Relaxed structures from a DFT study of SiBrCH3 adsorbed on Si-terminated tetragonal MoSi2(112)

They can include metastable forms and reference structures, such as a clean host or a free molecule. Learned potentials proposed many of the starting structures, and made any amorphous part.

A slab (BrCH3Mo24Si61), relaxed in rev-vdW-DF2 with the first 48 atoms held:
90
Lattice="12.8556 0 0 -3.222 9.6417 0 0 0 25" pbc="T T F"
Si 3.178 3.18 6
Si 9.606 3.18 6
Si -0.039 6.394 6
Si 6.389 6.394 6
Si 3.172 9.608 6
Si 9.6 9.608 6
Si 5.609 2.397 6.673
Si 12.036 2.397 6.673
Si 2.392 5.611 6.673
Si 8.82 5.611 6.673
Si -0.825 8.825 6.673
Si 5.603 8.825 6.673
Mo 1.581 1.583 7.321
Mo 8.009 1.583 7.321
Mo 4.793 4.797 7.321
Mo 11.22 4.797 7.321
Mo 1.576 8.011 7.321
Mo 8.004 8.011 7.321
Si 3.982 0.769 7.968
Si 10.41 0.769 7.968
Si 0.765 3.983 7.968
Si 7.193 3.983 7.968
Si 3.977 7.197 7.968
Si 10.404 7.197 7.968
Si 3.196 3.199 8.641
Si 9.624 3.199 8.641
Si -0.02 6.413 8.641
Si 6.407 6.413 8.641
Si 3.191 9.627 8.641
Si 9.619 9.627 8.641
Mo 5.597 2.385 9.289
Mo 12.024 2.385 9.289
Mo 2.38 5.599 9.289
Mo 8.808 5.599 9.289
Mo -0.836 8.813 9.289
Mo 5.591 8.813 9.289
Si 1.57 1.571 9.937
Si 7.997 1.571 9.937
Si 4.781 4.785 9.937
Si 11.209 4.785 9.937
Si 1.564 7.999 9.937
Si 7.992 7.999 9.937
Si 4 0.787 10.609
Si 10.428 0.787 10.609
Si 0.784 4.001 10.609
Si 7.212 4.001 10.609
Si 3.995 7.215 10.609
Si 10.423 7.215 10.609
Mo 3.186 3.185 11.261
Mo 9.617 3.185 11.259
Mo -0.029 6.401 11.264
Mo 6.398 6.41 11.265
Mo 3.186 9.615 11.264
Mo 9.612 9.618 11.273
Si 2.389 5.614 11.848
Si 5.615 2.399 11.851
Si 12.017 2.413 11.851
Si 8.817 5.621 11.856
Si -0.828 8.825 11.853
Si 5.613 8.831 11.907
Si 1.624 1.571 12.675
Si 8.019 1.559 12.742
Si 4.8 4.777 12.731
Si 11.239 4.781 12.727
Si 1.585 7.993 12.726
Si 7.994 8.006 12.742
Mo 4.025 0.81 13.175
Mo 10.47 0.833 13.22
Mo 0.823 4.035 13.175
Mo 7.235 4.021 13.17
Mo -2.409 7.231 13.171
Mo 3.999 7.224 13.154
Si 9.653 3.154 13.833
Si 6.445 6.343 13.849
Si 3.226 3.152 13.86
Si 0 6.351 13.863
Si 9.636 9.517 13.882
Si 3.218 9.581 13.858
Si -0.408 2.199 14.281
Si 5.806 2.322 14.336
Si 2.628 5.519 14.33
Si 9.087 5.476 14.347
Si -0.556 8.693 14.327
Si 5.73 8.562 14.478
Si 10.027 0.492 15.733
H 8.135 1.955 16.388
C 9.037 1.582 16.9
Br 8.466 9.233 17.035
H 9.644 2.443 17.218
H 8.738 1.016 17.793

A slab (BrCH3Mo24Si61), relaxed in rev-vdW-DF2 with the first 48 atoms held:
90
Lattice="12.8556 0 0 -3.222 9.6417 0 0 0 25" pbc="T T F"
Si 3.178 3.18 6
Si 9.606 3.18 6
Si -0.039 6.394 6
Si 6.389 6.394 6
Si 3.172 9.608 6
Si 9.6 9.608 6
Si 5.609 2.397 6.673
Si 12.036 2.397 6.673
Si 2.392 5.611 6.673
Si 8.82 5.611 6.673
Si -0.825 8.825 6.673
Si 5.603 8.825 6.673
Mo 1.581 1.583 7.321
Mo 8.009 1.583 7.321
Mo 4.793 4.797 7.321
Mo 11.22 4.797 7.321
Mo 1.576 8.011 7.321
Mo 8.004 8.011 7.321
Si 3.982 0.769 7.968
Si 10.41 0.769 7.968
Si 0.765 3.983 7.968
Si 7.193 3.983 7.968
Si 3.977 7.197 7.968
Si 10.404 7.197 7.968
Si 3.196 3.199 8.641
Si 9.624 3.199 8.641
Si -0.02 6.413 8.641
Si 6.407 6.413 8.641
Si 3.191 9.627 8.641
Si 9.619 9.627 8.641
Mo 5.597 2.385 9.289
Mo 12.024 2.385 9.289
Mo 2.38 5.599 9.289
Mo 8.808 5.599 9.289
Mo -0.836 8.813 9.289
Mo 5.591 8.813 9.289
Si 1.57 1.571 9.937
Si 7.997 1.571 9.937
Si 4.781 4.785 9.937
Si 11.209 4.785 9.937
Si 1.564 7.999 9.937
Si 7.992 7.999 9.937
Si 4 0.787 10.609
Si 10.428 0.787 10.609
Si 0.784 4.001 10.609
Si 7.212 4.001 10.609
Si 3.995 7.215 10.609
Si 10.423 7.215 10.609
Mo 3.191 3.187 11.265
Mo 9.617 3.19 11.273
Mo -0.03 6.399 11.261
Mo 6.4 6.399 11.259
Mo 3.182 9.624 11.265
Mo 9.61 9.615 11.264
Si -0.828 8.828 11.848
Si 5.618 2.403 11.906
Si 12.033 2.398 11.853
Si 2.398 5.613 11.851
Si 8.8 5.627 11.851
Si 5.601 8.835 11.856
Si 1.59 1.565 12.726
Si 7.999 1.578 12.741
Si -1.592 4.785 12.675
Si 4.803 4.773 12.742
Si 1.584 7.99 12.731
Si 8.022 7.994 12.727
Mo 4.005 0.796 13.155
Mo 10.452 0.803 13.171
Mo 0.808 4.024 13.175
Mo 7.253 4.047 13.22
Mo -2.393 7.249 13.175
Mo 4.019 7.234 13.17
Si 6.436 6.368 13.834
Si 3.229 9.557 13.849
Si 9.642 3.089 13.882
Si 3.223 3.153 13.859
Si 0.01 6.365 13.86
Si 9.639 9.565 13.863
Si -0.551 2.265 14.327
Si 9.231 5.413 14.281
Si 2.592 5.534 14.336
Si -0.587 8.731 14.33
Si 5.871 8.69 14.347
Si 5.735 2.135 14.477
Si 6.812 3.705 15.734
H 4.928 5.175 16.397
C 5.828 4.794 16.906
Br 8.475 2.8 17.031
H 6.44 5.651 17.228
H 5.527 4.225 17.797

A slab (BrCH3Mo24Si61), relaxed in rev-vdW-DF2 with the first 48 atoms held:
90
Lattice="12.8556 0 0 -3.222 9.6417 0 0 0 25" pbc="T T F"
Si 3.178 3.18 6
Si 9.606 3.18 6
Si -0.039 6.394 6
Si 6.389 6.394 6
Si 3.172 9.608 6
Si 9.6 9.608 6
Si 5.609 2.397 6.673
Si 12.036 2.397 6.673
Si 2.392 5.611 6.673
Si 8.82 5.611 6.673
Si -0.825 8.825 6.673
Si 5.603 8.825 6.673
Mo 1.581 1.583 7.321
Mo 8.009 1.583 7.321
Mo 4.793 4.797 7.321
Mo 11.22 4.797 7.321
Mo 1.576 8.011 7.321
Mo 8.004 8.011 7.321
Si 3.982 0.769 7.968
Si 10.41 0.769 7.968
Si 0.765 3.983 7.968
Si 7.193 3.983 7.968
Si 3.977 7.197 7.968
Si 10.404 7.197 7.968
Si 3.196 3.199 8.641
Si 9.624 3.199 8.641
Si -0.02 6.413 8.641
Si 6.407 6.413 8.641
Si 3.191 9.627 8.641
Si 9.619 9.627 8.641
Mo 5.597 2.385 9.289
Mo 12.024 2.385 9.289
Mo 2.38 5.599 9.289
Mo 8.808 5.599 9.289
Mo -0.836 8.813 9.289
Mo 5.591 8.813 9.289
Si 1.57 1.571 9.937
Si 7.997 1.571 9.937
Si 4.781 4.785 9.937
Si 11.209 4.785 9.937
Si 1.564 7.999 9.937
Si 7.992 7.999 9.937
Si 4 0.787 10.609
Si 10.428 0.787 10.609
Si 0.784 4.001 10.609
Si 7.212 4.001 10.609
Si 3.995 7.215 10.609
Si 10.423 7.215 10.609
Mo 3.18 3.192 11.264
Mo 9.626 3.189 11.276
Mo -0.022 6.397 11.255
Mo 6.416 6.417 11.319
Mo 3.176 9.621 11.259
Mo 9.609 9.621 11.264
Si -0.819 8.827 11.843
Si 5.604 2.399 11.854
Si 12.032 2.395 11.851
Si 2.393 5.608 11.853
Si 8.808 5.619 11.915
Si 5.614 8.82 11.851
Si 1.579 1.572 12.711
Si 7.976 1.585 12.706
Si 4.766 4.785 12.731
Si 11.25 4.795 12.67
Si 1.564 8.005 12.721
Si 8.029 8.026 12.7
Mo -2.386 7.227 13.14
Mo 4.013 0.81 13.179
Mo 10.445 0.809 13.17
Mo 0.797 4.02 13.177
Mo 7.215 3.999 13.151
Mo 4.005 7.243 13.164
Si 6.343 0.006 13.853
Si 9.599 3.129 13.859
Si 3.162 3.209 13.865
Si -0.031 6.404 13.853
Si 6.302 6.376 13.896
Si 9.607 9.561 13.876
Si -0.634 2.306 14.327
Si 5.568 2.56 14.341
Si 2.384 5.736 14.345
Si -0.788 8.859 14.318
Si 5.454 9.083 14.311
Si 9.189 5.426 14.42
Si 7.603 6.288 15.879
H 6.447 4.287 16.796
Br 8.155 8.222 16.96
C 6.677 5.29 17.179
H 5.738 5.801 17.442
H 7.296 5.212 18.084

A slab (BrCH3Mo24Si61), relaxed in rev-vdW-DF2 with the first 48 atoms held:
90
Lattice="12.8556 0 0 -3.222 9.6417 0 0 0 25" pbc="T T F"
Si 3.178 3.18 6
Si 9.606 3.18 6
Si -0.039 6.394 6
Si 6.389 6.394 6
Si 3.172 9.608 6
Si 9.6 9.608 6
Si 5.609 2.397 6.673
Si 12.036 2.397 6.673
Si 2.392 5.611 6.673
Si 8.82 5.611 6.673
Si -0.825 8.825 6.673
Si 5.603 8.825 6.673
Mo 1.581 1.583 7.321
Mo 8.009 1.583 7.321
Mo 4.793 4.797 7.321
Mo 11.22 4.797 7.321
Mo 1.576 8.011 7.321
Mo 8.004 8.011 7.321
Si 3.982 0.769 7.968
Si 10.41 0.769 7.968
Si 0.765 3.983 7.968
Si 7.193 3.983 7.968
Si 3.977 7.197 7.968
Si 10.404 7.197 7.968
Si 3.196 3.199 8.641
Si 9.624 3.199 8.641
Si -0.02 6.413 8.641
Si 6.407 6.413 8.641
Si 3.191 9.627 8.641
Si 9.619 9.627 8.641
Mo 5.597 2.385 9.289
Mo 12.024 2.385 9.289
Mo 2.38 5.599 9.289
Mo 8.808 5.599 9.289
Mo -0.836 8.813 9.289
Mo 5.591 8.813 9.289
Si 1.57 1.571 9.937
Si 7.997 1.571 9.937
Si 4.781 4.785 9.937
Si 11.209 4.785 9.937
Si 1.564 7.999 9.937
Si 7.992 7.999 9.937
Si 4 0.787 10.609
Si 10.428 0.787 10.609
Si 0.784 4.001 10.609
Si 7.212 4.001 10.609
Si 3.995 7.215 10.609
Si 10.423 7.215 10.609
Mo 3.187 3.186 11.262
Mo 9.617 3.185 11.258
Mo -0.03 6.401 11.263
Mo 6.398 6.41 11.264
Mo 3.186 9.614 11.265
Mo 9.612 9.618 11.272
Si 2.388 5.613 11.847
Si 5.616 2.4 11.85
Si 12.018 2.411 11.852
Si 8.818 5.62 11.855
Si -0.827 8.826 11.854
Si 5.615 8.831 11.904
Si 1.622 1.576 12.684
Si 8.024 1.56 12.745
Si 4.802 4.778 12.73
Si 11.235 4.779 12.729
Si 1.585 7.993 12.725
Si 7.994 8.001 12.747
Mo 4.028 0.81 13.176
Mo 10.473 0.828 13.223
Mo 0.822 4.036 13.175
Mo 7.235 4.023 13.166
Mo -2.409 7.23 13.173
Mo 3.998 7.223 13.153
Si 9.646 3.148 13.846
Si 3.227 3.15 13.862
Si -0.001 6.351 13.862
Si 6.442 6.357 13.851
Si 9.653 9.538 13.855
Si 3.218 9.586 13.855
Si -0.445 2.228 14.292
Si 5.821 2.321 14.335
Si 2.633 5.514 14.328
Si 9.079 5.476 14.345
Si -0.55 8.692 14.329
Si 5.676 8.601 14.477
Si 10.121 0.404 15.749
H 8.62 8.425 16.512
Br 8.864 1.855 16.983
C 8.117 9.291 16.971
H 12.102 0.385 17.268
H 7.583 8.96 17.873

A slab (BrCH3Mo24Si61), relaxed in rev-vdW-DF2 with the first 48 atoms held:
90
Lattice="12.8556 0 0 -3.222 9.6417 0 0 0 25" pbc="T T F"
Si 3.178 3.18 6
Si 9.606 3.18 6
Si -0.039 6.394 6
Si 6.389 6.394 6
Si 3.172 9.608 6
Si 9.6 9.608 6
Si 5.609 2.397 6.673
Si 12.036 2.397 6.673
Si 2.392 5.611 6.673
Si 8.82 5.611 6.673
Si -0.825 8.825 6.673
Si 5.603 8.825 6.673
Mo 1.581 1.583 7.321
Mo 8.009 1.583 7.321
Mo 4.793 4.797 7.321
Mo 11.22 4.797 7.321
Mo 1.576 8.011 7.321
Mo 8.004 8.011 7.321
Si 3.982 0.769 7.968
Si 10.41 0.769 7.968
Si 0.765 3.983 7.968
Si 7.193 3.983 7.968
Si 3.977 7.197 7.968
Si 10.404 7.197 7.968
Si 3.196 3.199 8.641
Si 9.624 3.199 8.641
Si -0.02 6.413 8.641
Si 6.407 6.413 8.641
Si 3.191 9.627 8.641
Si 9.619 9.627 8.641
Mo 5.597 2.385 9.289
Mo 12.024 2.385 9.289
Mo 2.38 5.599 9.289
Mo 8.808 5.599 9.289
Mo -0.836 8.813 9.289
Mo 5.591 8.813 9.289
Si 1.57 1.571 9.937
Si 7.997 1.571 9.937
Si 4.781 4.785 9.937
Si 11.209 4.785 9.937
Si 1.564 7.999 9.937
Si 7.992 7.999 9.937
Si 4 0.787 10.609
Si 10.428 0.787 10.609
Si 0.784 4.001 10.609
Si 7.212 4.001 10.609
Si 3.995 7.215 10.609
Si 10.423 7.215 10.609
Mo 3.193 3.184 11.257
Mo 9.632 3.205 11.315
Mo -0.03 6.407 11.261
Mo 6.394 6.405 11.259
Mo 3.175 9.621 11.266
Mo 9.623 9.617 11.276
Si 2.396 5.615 11.845
Si 5.608 2.396 11.853
Si 12.024 2.406 11.915
Si 8.833 5.606 11.855
Si -0.828 8.822 11.852
Si 5.599 8.824 11.852
Si 1.609 1.582 12.675
Si 7.987 1.571 12.73
Si 4.784 4.79 12.719
Si 11.243 4.81 12.707
Si 1.578 8.003 12.713
Si 7.972 8.009 12.706
Mo 10.433 0.782 13.135
Mo 0.825 4.016 13.147
Mo 4.014 0.809 13.176
Mo 7.225 4.028 13.164
Mo -2.414 7.237 13.175
Mo 4.009 7.239 13.177
Si -0.01 6.366 13.849
Si 3.194 3.185 13.854
Si 9.526 3.155 13.898
Si 6.338 6.432 13.855
Si 3.161 9.631 13.868
Si 9.59 9.555 13.858
Si 5.631 2.493 14.345
Si 2.466 5.616 14.325
Si 8.669 5.867 14.318
Si -0.641 8.742 14.334
Si 5.576 8.99 14.34
Si -0.463 2.201 14.423
Si 10.848 3.135 15.888
H -1.081 5.402 16.35
C 11.204 4.659 16.926
Br 9.684 1.778 17.286
H 10.261 5.114 17.263
H -1.068 4.362 17.811
